Relaxed structures from a DFT study of a free-standing (010) film of 4 cation layers cut from polar orthorhombic (Pca21) HfO2; polar axis c, with 2 × (O replaced by 2 F) on each face per 26 Å² cell

They can include metastable forms, forms that only their symmetry keeps from distorting, and reference structures, such as a clean host or a free molecule. Many lattices were held, and may come from another functional. Learned potentials proposed many of the starting structures, and made any amorphous part.

A film (8 F, 8 Hf and 12 O atoms), relaxed in r2SCAN+rVV10:
28
Lattice="5.0381 0 0 0 5.2247 0 0 0 24.4" pbc="T T F"
F 3.429 2.971 7.012
F 1.461 4.839 7.013
F 0.841 2.116 8.043
F 4.084 0.47 8.095
Hf 1.115 0.149 8.769
Hf 3.839 2.472 8.764
O 5.016 3.869 9.74
O 2.485 3.999 9.677
O 2.476 1.345 9.945
O 5.004 1.313 10.27
Hf 1.259 2.765 11.098
Hf 3.721 5.094 11.052
O 3.028 3.367 12.08
O 0.479 4.479 12.107
O 3.024 0.813 12.682
O 0.564 1.881 12.788
Hf 1.314 0.127 13.729
Hf 3.846 2.533 13.74
O 2.829 4.266 14.7
O 0.288 3.62 14.78
O 5.01 1.011 15.095
O 2.499 1.628 15.091
Hf 3.556 0.071 16.257
Hf 1.016 2.523 16.283
F 2.518 3.613 17.164
F 5.025 4.21 17.222
F 2.035 0.908 17.366
F 4.547 1.671 17.388

A film (8 F, 8 Hf and 12 O atoms), relaxed in r2SCAN+rVV10:
28
Lattice="5.0381 0 0 0 5.2247 0 0 0 24.1" pbc="T T F"
F 2.2 3.646 6.993
F 4.719 4.169 6.993
F 2.481 1.182 7.413
F 5 1.408 7.414
Hf 3.648 2.78 8.195
Hf 1.129 5.035 8.195
O 0.391 3.326 9.205
O 2.91 4.488 9.205
O 0.462 0.675 9.897
O 2.981 1.914 9.897
Hf 3.665 0.149 10.876
Hf 1.146 2.441 10.876
O 2.408 3.814 11.864
O 4.927 4.001 11.864
O 2.408 1.201 12.236
O 4.927 1.389 12.236
Hf 3.665 2.762 13.223
Hf 1.146 5.053 13.223
O 0.462 3.288 14.203
O 2.981 4.527 14.203
O 0.391 0.714 14.895
O 2.91 1.876 14.895
Hf 3.648 0.168 15.905
Hf 1.129 2.423 15.905
F 2.481 3.795 16.686
F 5 4.02 16.686
F 2.201 1.035 17.107
F 4.72 1.556 17.107
